Relaxed structures from a DFT study of P substituting for Si at the (103)[010] symmetric tilt grain boundary in C11b WSi2

They can include metastable forms and reference structures, such as a clean host or a free molecule. Learned potentials proposed many of the starting structures, and made any amorphous part.

A slab (PSi139W70), relaxed in r2SCAN with the first 15 atoms held:
210
Lattice="8.029 -6.1993 0 8.029 6.1993 0 0 0 39.41" pbc="T T F"
Si 8.028 -5.709 20.717
W 6.422 -3.69 20.716
W 9.634 -3.69 20.716
Si 4.816 -1.646 20.717
Si 8.028 -1.646 20.717
Si 11.24 -1.646 20.717
Si 3.211 0.49 20.717
Si 6.422 0.49 20.717
Si 9.634 0.49 20.717
Si 12.845 0.49 20.717
W 4.816 2.509 20.716
W 8.028 2.509 20.716
W 11.24 2.509 20.716
Si 6.422 4.553 20.717
Si 9.634 4.553 20.717
Si 3.309 -0.536 6.461
Si 6.416 -0.503 6.501
Si 9.644 -0.514 6.488
Si 12.86 -0.501 6.502
Si 7.944 5.657 6.463
Si 6.428 -4.54 6.555
P 9.632 -4.386 6.625
Si 4.803 1.654 6.551
Si 8.035 1.722 6.592
Si 11.229 1.718 6.588
W 8.056 -2.554 6.69
W 11.219 -2.555 6.691
W 4.848 -2.549 6.667
W 6.393 3.649 6.665
W 9.639 3.691 6.665
Si 3.221 -2.094 8.549
W 1.609 0.01 8.495
W 8.034 -0.009 8.547
Si 8.023 4.103 8.547
Si 8.014 -4.148 8.582
Si 6.427 -2.099 8.566
Si 9.637 -2.075 8.592
Si 12.846 -2.099 8.566
W 4.825 -0.013 8.564
W 11.241 -0.009 8.55
W 14.452 -0.012 8.561
Si 6.414 2.04 8.562
Si 12.857 2.04 8.562
Si 3.233 2.051 8.583
Si 9.638 2.056 8.559
Si 8.036 -5.793 10.563
W 6.425 -3.729 10.623
W 9.637 -3.735 10.616
Si 4.82 -1.666 10.596
Si 8.029 -1.665 10.602
Si 11.245 -1.665 10.602
Si 3.209 0.406 10.564
Si 6.43 0.412 10.575
Si 9.637 0.415 10.573
Si 12.845 0.413 10.575
W 4.819 2.471 10.623
W 8.032 2.474 10.614
W 11.241 2.474 10.615
Si 6.425 4.533 10.595
Si 9.637 4.536 10.581
Si 4.818 -3.305 12.608
Si 8.031 -3.307 12.609
Si 11.243 -3.307 12.61
W 3.211 -1.243 12.615
W 6.425 -1.243 12.621
W 9.637 -1.244 12.62
W 12.849 -1.243 12.621
Si 1.608 0.816 12.621
Si 4.818 0.814 12.619
Si 8.031 0.818 12.62
Si 11.242 0.817 12.621
Si 14.456 0.814 12.619
Si 6.427 2.894 12.608
Si 9.637 2.894 12.604
W 8.033 4.956 12.615
W 8.031 -4.953 14.645
Si 1.608 -0.812 14.627
Si 4.819 -0.811 14.627
Si 8.031 -0.811 14.629
Si 11.243 -0.811 14.629
Si 14.455 -0.811 14.627
W 3.213 1.247 14.645
W 6.425 1.247 14.644
W 9.636 1.247 14.644
W 12.848 1.247 14.644
Si 8.031 3.308 14.649
Si 11.242 3.308 14.649
Si 6.425 -2.892 14.65
Si 9.636 -2.892 14.651
Si 4.819 3.307 14.65
Si 6.425 -4.521 16.652
Si 9.637 -4.521 16.652
W 4.819 -2.46 16.666
W 8.03 -2.46 16.666
W 11.242 -2.46 16.666
Si 3.213 -0.406 16.667
Si 6.425 -0.406 16.667
Si 9.636 -0.406 16.667
Si 12.848 -0.406 16.667
Si 4.819 1.678 16.652
Si 8.031 1.678 16.652
Si 11.242 1.678 16.652
W 6.425 3.739 16.666
W 9.636 3.739 16.665
Si 8.031 5.794 16.667
Si 8.03 -4.114 18.688
Si 3.213 -2.034 18.69
Si 6.424 -2.033 18.69
Si 9.636 -2.033 18.69
Si 12.848 -2.033 18.69
W 1.608 0.023 18.677
W 4.82 0.023 18.677
W 8.031 0.023 18.677
W 11.243 0.023 18.677
W 14.455 0.023 18.678
Si 3.213 2.085 18.688
Si 6.424 2.085 18.688
Si 9.636 2.085 18.688
Si 12.848 2.085 18.688
Si 8.03 4.166 18.69
Si 8.026 -4.116 22.747
Si 3.209 -2.036 22.746
Si 6.42 -2.035 22.746
Si 9.632 -2.035 22.746
Si 12.843 -2.035 22.746
Si 3.209 2.083 22.747
Si 6.42 2.083 22.747
Si 9.632 2.083 22.747
Si 12.844 2.083 22.747
Si 8.026 4.164 22.746
W 1.601 0.022 22.754
W 4.812 0.022 22.754
W 8.024 0.022 22.754
W 11.236 0.022 22.754
W 14.447 0.022 22.754
Si 6.42 -4.52 24.784
Si 9.632 -4.52 24.784
W 4.815 -2.461 24.765
W 8.026 -2.461 24.765
W 11.238 -2.461 24.765
Si 3.209 -0.405 24.767
Si 6.42 -0.405 24.767
Si 9.632 -0.405 24.767
Si 12.843 -0.405 24.767
Si 4.814 1.679 24.784
Si 8.026 1.679 24.784
Si 11.238 1.679 24.784
W 6.42 3.739 24.765
W 9.632 3.739 24.765
Si 8.026 5.794 24.767
W 8.026 -4.952 26.792
Si 6.42 -2.892 26.789
Si 9.632 -2.892 26.789
Si 1.603 -0.814 26.805
Si 4.815 -0.814 26.805
Si 8.026 -0.814 26.805
Si 11.238 -0.814 26.805
Si 14.449 -0.814 26.805
W 3.209 1.248 26.792
W 6.42 1.248 26.792
W 9.632 1.248 26.792
W 12.844 1.248 26.792
Si 4.814 3.308 26.789
Si 8.026 3.308 26.789
Si 11.238 3.308 26.789
Si 4.815 -3.297 28.841
Si 8.027 -3.297 28.841
Si 11.238 -3.297 28.841
W 3.209 -1.237 28.793
W 6.42 -1.237 28.793
W 9.632 -1.237 28.793
W 12.843 -1.237 28.793
Si 1.603 0.827 28.817
Si 4.815 0.827 28.817
Si 8.026 0.827 28.817
Si 11.238 0.827 28.817
Si 14.45 0.827 28.817
Si 6.421 2.903 28.841
Si 9.632 2.903 28.841
W 8.026 4.962 28.793
Si 4.815 -1.659 30.848
Si 8.027 -1.659 30.848
Si 11.238 -1.659 30.848
Si 6.421 4.54 30.848
Si 9.632 4.54 30.848
Si 8.027 -5.804 30.851
W 6.42 -3.717 30.863
W 9.632 -3.717 30.862
Si 3.21 0.396 30.851
Si 6.421 0.396 30.851
Si 9.633 0.396 30.851
Si 12.844 0.396 30.851
W 4.814 2.483 30.863
W 8.026 2.483 30.863
W 11.238 2.483 30.863
W 1.605 -0.039 32.744
W 4.817 -0.039 32.744
W 8.029 -0.039 32.744
W 11.24 -0.039 32.744
W 14.452 -0.039 32.744
Si 3.205 -2.002 32.826
Si 6.416 -2.002 32.826
Si 9.628 -2.002 32.826
Si 12.84 -2.002 32.826
Si 8.022 4.198 32.826
Si 8.03 -4.215 32.917
Si 3.212 1.984 32.917
Si 6.424 1.984 32.917
Si 9.635 1.984 32.917
Si 12.847 1.984 32.917

A slab (PSi139W70), relaxed in r2SCAN with the first 15 atoms held:
210
Lattice="8.029 -6.1993 0 8.029 6.1993 0 0 0 39.41" pbc="T T F"
Si 8.028 -5.709 20.717
W 6.422 -3.69 20.716
W 9.634 -3.69 20.716
Si 4.816 -1.646 20.717
Si 8.028 -1.646 20.717
Si 11.24 -1.646 20.717
Si 3.211 0.49 20.717
Si 6.422 0.49 20.717
Si 9.634 0.49 20.717
Si 12.845 0.49 20.717
W 4.816 2.509 20.716
W 8.028 2.509 20.716
W 11.24 2.509 20.716
Si 6.422 4.553 20.717
Si 9.634 4.553 20.717
Si 3.217 -0.51 6.495
Si 6.427 -0.51 6.495
Si 9.64 -0.51 6.495
Si 12.851 -0.51 6.495
Si 8.033 5.69 6.495
Si 6.42 -4.495 6.586
Si 9.631 -4.495 6.586
Si 4.814 1.703 6.585
Si 8.026 1.705 6.586
Si 11.237 1.704 6.585
W 4.821 -2.534 6.668
W 8.032 -2.533 6.668
W 11.244 -2.533 6.668
W 6.426 3.666 6.668
W 9.638 3.666 6.668
W 1.607 -0.011 8.549
W 4.818 -0.011 8.55
W 8.03 -0.011 8.549
W 11.241 -0.011 8.55
W 14.453 -0.011 8.55
Si 8.03 -4.153 8.563
Si 3.214 -2.099 8.561
Si 6.425 -2.098 8.561
Si 9.637 -2.098 8.561
Si 12.848 -2.098 8.561
Si 3.213 2.046 8.563
Si 6.424 2.046 8.563
Si 9.636 2.046 8.563
Si 12.848 2.046 8.563
Si 8.031 4.101 8.561
Si 8.03 -5.79 10.571
W 6.424 -3.731 10.618
W 9.636 -3.731 10.618
Si 4.819 -1.667 10.595
Si 8.03 -1.667 10.595
Si 11.242 -1.667 10.595
Si 3.213 0.409 10.571
Si 6.424 0.409 10.571
Si 9.636 0.409 10.571
Si 12.848 0.409 10.571
W 4.818 2.469 10.618
W 8.03 2.469 10.618
W 11.241 2.469 10.618
Si 6.424 4.532 10.595
Si 9.636 4.532 10.595
Si 4.818 -3.308 12.607
Si 8.03 -3.308 12.607
Si 11.242 -3.308 12.607
W 3.213 -1.245 12.62
W 6.424 -1.245 12.62
W 9.636 -1.245 12.62
W 12.847 -1.245 12.62
Si 1.607 0.814 12.62
Si 4.818 0.814 12.62
Si 8.03 0.814 12.62
Si 11.241 0.814 12.62
Si 14.453 0.814 12.62
Si 6.424 2.892 12.607
Si 9.636 2.892 12.607
W 8.03 4.954 12.62
W 8.03 -4.954 14.645
Si 6.424 -2.893 14.65
Si 9.635 -2.893 14.65
Si 1.607 -0.813 14.628
Si 4.818 -0.813 14.628
Si 8.03 -0.813 14.628
Si 11.241 -0.813 14.628
Si 14.453 -0.813 14.628
W 3.212 1.246 14.645
W 6.424 1.246 14.645
W 9.635 1.246 14.645
W 12.847 1.246 14.645
Si 4.818 3.306 14.65
Si 8.03 3.306 14.65
Si 11.241 3.306 14.649
Si 6.424 -4.522 16.652
Si 9.635 -4.522 16.652
W 4.818 -2.461 16.666
W 8.03 -2.461 16.666
W 11.241 -2.461 16.666
Si 3.212 -0.407 16.667
Si 6.424 -0.407 16.667
Si 9.635 -0.407 16.667
Si 12.847 -0.407 16.667
Si 4.818 1.677 16.652
Si 8.03 1.677 16.652
Si 11.241 1.677 16.652
W 6.424 3.738 16.666
W 9.635 3.738 16.666
Si 8.03 5.793 16.667
Si 8.029 -4.115 18.688
Si 3.212 -2.034 18.69
Si 6.424 -2.034 18.69
Si 9.635 -2.034 18.69
Si 12.847 -2.034 18.69
W 1.607 0.023 18.678
W 4.818 0.023 18.678
W 8.03 0.023 18.677
W 11.241 0.023 18.678
W 14.453 0.023 18.678
Si 3.212 2.084 18.688
Si 6.423 2.084 18.688
Si 9.635 2.084 18.688
Si 12.847 2.084 18.688
Si 8.029 4.165 18.69
Si 8.027 -4.116 22.747
Si 3.21 -2.036 22.745
Si 6.421 -2.036 22.746
Si 9.633 -2.036 22.746
Si 12.844 -2.036 22.745
Si 3.209 2.083 22.747
Si 6.421 2.083 22.747
Si 9.633 2.083 22.747
Si 12.844 2.083 22.747
Si 8.027 4.163 22.745
W 1.602 0.022 22.754
W 4.814 0.022 22.755
W 8.026 0.022 22.754
W 11.237 0.022 22.755
W 14.448 0.022 22.754
Si 6.421 -4.52 24.783
Si 9.633 -4.52 24.783
W 4.816 -2.462 24.765
W 8.027 -2.462 24.766
W 11.238 -2.462 24.765
Si 3.21 -0.405 24.766
Si 6.421 -0.406 24.767
Si 9.632 -0.406 24.767
Si 12.843 -0.405 24.766
Si 4.816 1.679 24.783
Si 8.027 1.678 24.783
Si 11.238 1.679 24.783
W 6.421 3.738 24.763
W 9.633 3.738 24.764
Si 8.027 5.794 24.765
W 8.027 -4.952 26.792
Si 6.421 -2.893 26.789
Si 9.632 -2.893 26.79
Si 1.605 -0.816 26.8
Si 4.816 -0.816 26.806
Si 8.027 -0.816 26.807
Si 11.238 -0.816 26.805
Si 14.449 -0.815 26.8
W 3.21 1.248 26.794
W 6.421 1.244 26.794
W 9.633 1.244 26.794
W 12.844 1.248 26.794
Si 4.815 3.306 26.789
Si 8.027 3.304 26.785
Si 11.239 3.307 26.789
Si 4.815 -3.298 28.844
Si 8.027 -3.296 28.843
Si 11.239 -3.298 28.844
W 3.209 -1.236 28.79
W 6.42 -1.242 28.798
W 9.633 -1.242 28.799
W 12.844 -1.236 28.79
Si 1.607 0.827 28.808
Si 4.818 0.826 28.816
Si 8.027 0.822 28.821
Si 11.236 0.826 28.816
Si 14.448 0.826 28.808
Si 6.425 2.901 28.838
Si 9.629 2.901 28.838
W 8.027 4.959 28.782
Si 8.027 -5.824 30.805
Si 4.811 -1.652 30.843
Si 11.244 -1.651 30.842
Si 3.207 0.399 30.844
Si 12.848 0.399 30.843
Si 6.421 4.531 30.845
Si 9.632 4.532 30.845
W 6.434 -3.725 30.885
W 9.622 -3.724 30.886
Si 8.027 -1.665 30.863
Si 6.424 0.392 30.859
Si 9.63 0.393 30.859
W 4.812 2.488 30.864
W 8.027 2.479 30.862
W 11.243 2.488 30.863
W 1.585 -0.016 32.713
W 4.797 -0.023 32.736
W 11.257 -0.02 32.735
W 14.468 -0.017 32.712
Si 3.207 -1.998 32.829
Si 6.376 -1.986 32.835
Si 9.675 -1.983 32.833
Si 12.835 -1.998 32.829
W 8.028 -0.061 32.753
Si 8.023 4.198 32.825
P 8.027 -4.324 32.915
Si 3.225 2.023 32.916
Si 6.434 1.967 32.93
Si 9.625 1.971 32.93
Si 12.837 2.023 32.915

A slab (PSi139W70), relaxed in r2SCAN with the first 15 atoms held:
210
Lattice="8.029 -6.1993 0 8.029 6.1993 0 0 0 39.41" pbc="T T F"
Si 8.028 -5.709 20.717
W 6.422 -3.69 20.716
W 9.634 -3.69 20.716
Si 4.816 -1.646 20.717
Si 8.028 -1.646 20.717
Si 11.24 -1.646 20.717
Si 3.211 0.49 20.717
Si 6.422 0.49 20.717
Si 9.634 0.49 20.717
Si 12.845 0.49 20.717
W 4.816 2.509 20.716
W 8.028 2.509 20.716
W 11.24 2.509 20.716
Si 6.422 4.553 20.717
Si 9.634 4.553 20.717
Si 3.217 -0.507 6.494
Si 6.428 -0.507 6.494
Si 9.64 -0.507 6.494
Si 12.851 -0.507 6.494
Si 8.034 5.692 6.494
Si 6.42 -4.493 6.585
Si 9.632 -4.493 6.585
Si 4.814 1.706 6.585
Si 8.026 1.706 6.585
Si 11.238 1.706 6.585
W 4.821 -2.531 6.668
W 8.033 -2.531 6.668
W 11.244 -2.531 6.668
W 6.427 3.668 6.668
W 9.639 3.668 6.668
W 1.607 -0.009 8.549
W 4.818 -0.009 8.549
W 8.03 -0.009 8.549
W 11.242 -0.009 8.549
W 14.453 -0.009 8.549
Si 8.031 -4.151 8.563
Si 3.214 -2.096 8.56
Si 6.425 -2.096 8.56
Si 9.637 -2.096 8.56
Si 12.848 -2.096 8.56
Si 3.213 2.048 8.563
Si 6.425 2.048 8.563
Si 9.637 2.048 8.563
Si 12.848 2.048 8.563
Si 8.031 4.103 8.56
Si 8.03 -5.788 10.57
W 6.424 -3.729 10.617
W 9.636 -3.729 10.617
Si 4.819 -1.665 10.595
Si 8.03 -1.665 10.595
Si 11.242 -1.665 10.595
Si 3.213 0.411 10.571
Si 6.425 0.411 10.57
Si 9.636 0.411 10.57
Si 12.848 0.411 10.571
W 4.819 2.471 10.617
W 8.03 2.47 10.617
W 11.242 2.471 10.617
Si 6.425 4.534 10.595
Si 9.636 4.534 10.595
Si 4.819 -3.306 12.606
Si 8.03 -3.306 12.606
Si 11.242 -3.306 12.606
W 3.213 -1.243 12.619
W 6.424 -1.243 12.619
W 9.636 -1.243 12.619
W 12.848 -1.243 12.619
Si 1.607 0.816 12.619
Si 4.818 0.816 12.619
Si 8.03 0.816 12.619
Si 11.242 0.816 12.619
Si 14.453 0.816 12.619
Si 6.424 2.893 12.606
Si 9.636 2.893 12.606
W 8.03 4.956 12.619
W 8.03 -4.952 14.645
Si 6.424 -2.892 14.649
Si 9.636 -2.892 14.649
Si 1.607 -0.812 14.627
Si 4.819 -0.812 14.627
Si 8.03 -0.812 14.627
Si 11.242 -0.812 14.627
Si 14.453 -0.812 14.627
W 3.212 1.247 14.645
W 6.424 1.247 14.645
W 9.636 1.247 14.645
W 12.847 1.247 14.645
Si 4.818 3.307 14.649
Si 8.03 3.307 14.649
Si 11.242 3.308 14.649
Si 6.424 -4.521 16.651
Si 9.636 -4.521 16.651
W 4.818 -2.46 16.666
W 8.03 -2.46 16.666
W 11.241 -2.46 16.666
Si 3.212 -0.406 16.667
Si 6.424 -0.406 16.667
Si 9.636 -0.406 16.667
Si 12.847 -0.406 16.667
Si 4.818 1.678 16.651
Si 8.03 1.678 16.651
Si 11.242 1.678 16.651
W 6.424 3.739 16.666
W 9.636 3.739 16.666
Si 8.03 5.794 16.667
Si 8.029 -4.115 18.688
Si 3.212 -2.034 18.689
Si 6.424 -2.034 18.689
Si 9.636 -2.034 18.689
Si 12.847 -2.034 18.689
W 1.607 0.023 18.678
W 4.819 0.023 18.677
W 8.03 0.023 18.678
W 11.242 0.023 18.677
W 14.453 0.023 18.678
Si 3.212 2.085 18.687
Si 6.424 2.085 18.687
Si 9.635 2.085 18.688
Si 12.847 2.085 18.687
Si 8.03 4.166 18.689
Si 8.027 -4.116 22.746
Si 3.209 -2.035 22.745
Si 6.421 -2.035 22.745
Si 9.632 -2.035 22.745
Si 12.844 -2.035 22.745
Si 3.209 2.083 22.746
Si 6.421 2.084 22.746
Si 9.632 2.083 22.746
Si 12.844 2.083 22.746
Si 8.027 4.164 22.746
W 1.602 0.023 22.756
W 4.814 0.022 22.755
W 8.025 0.022 22.755
W 11.237 0.022 22.755
W 14.448 0.023 22.756
Si 6.42 -4.52 24.782
Si 9.633 -4.52 24.782
W 4.815 -2.461 24.765
W 8.027 -2.462 24.766
W 11.239 -2.461 24.765
Si 3.209 -0.405 24.766
Si 6.421 -0.405 24.766
Si 9.632 -0.405 24.766
Si 12.844 -0.405 24.766
Si 4.818 1.68 24.781
Si 8.027 1.679 24.784
Si 11.236 1.68 24.781
W 6.422 3.739 24.767
W 9.632 3.739 24.767
Si 8.027 5.795 24.766
W 8.027 -4.953 26.796
Si 6.42 -2.891 26.786
Si 9.634 -2.891 26.786
Si 1.601 -0.817 26.807
Si 4.815 -0.815 26.804
Si 8.027 -0.814 26.806
Si 11.238 -0.815 26.804
Si 14.453 -0.817 26.807
W 3.211 1.248 26.791
W 6.422 1.247 26.793
W 9.632 1.247 26.793
W 12.842 1.248 26.791
Si 4.816 3.307 26.788
Si 8.027 3.31 26.794
Si 11.238 3.307 26.787
Si 4.812 -3.295 28.842
Si 8.027 -3.289 28.83
Si 11.242 -3.295 28.842
W 3.206 -1.238 28.791
W 6.418 -1.24 28.795
W 9.635 -1.24 28.795
W 12.847 -1.238 28.791
Si 1.625 0.836 28.795
Si 4.817 0.826 28.816
Si 8.027 0.824 28.818
Si 11.237 0.826 28.816
Si 14.43 0.836 28.796
Si 6.423 2.902 28.84
Si 9.632 2.901 28.84
W 8.027 4.976 28.808
Si 3.219 0.388 30.846
Si 12.835 0.388 30.846
Si 6.411 4.515 30.847
Si 9.643 4.515 30.847
P 8.027 -5.79 30.872
W 6.444 -3.738 30.857
W 9.61 -3.738 30.857
Si 4.816 -1.666 30.854
Si 8.026 -1.664 30.852
Si 11.237 -1.666 30.854
Si 6.418 0.39 30.855
Si 9.636 0.39 30.854
W 4.81 2.481 30.865
W 8.027 2.478 30.855
W 11.244 2.481 30.865
W 1.568 -0.026 32.691
W 4.81 -0.045 32.744
W 8.028 -0.039 32.74
W 11.245 -0.045 32.745
W 14.488 -0.025 32.69
Si 3.185 -1.99 32.824
Si 6.41 -2.011 32.835
Si 9.635 -2.011 32.835
Si 12.859 -1.988 32.823
Si 8.021 4.169 32.842
Si 3.196 1.966 32.919
Si 6.425 1.981 32.926
Si 9.637 1.981 32.926
Si 12.865 1.967 32.92
Si 8.031 -4.15 32.983
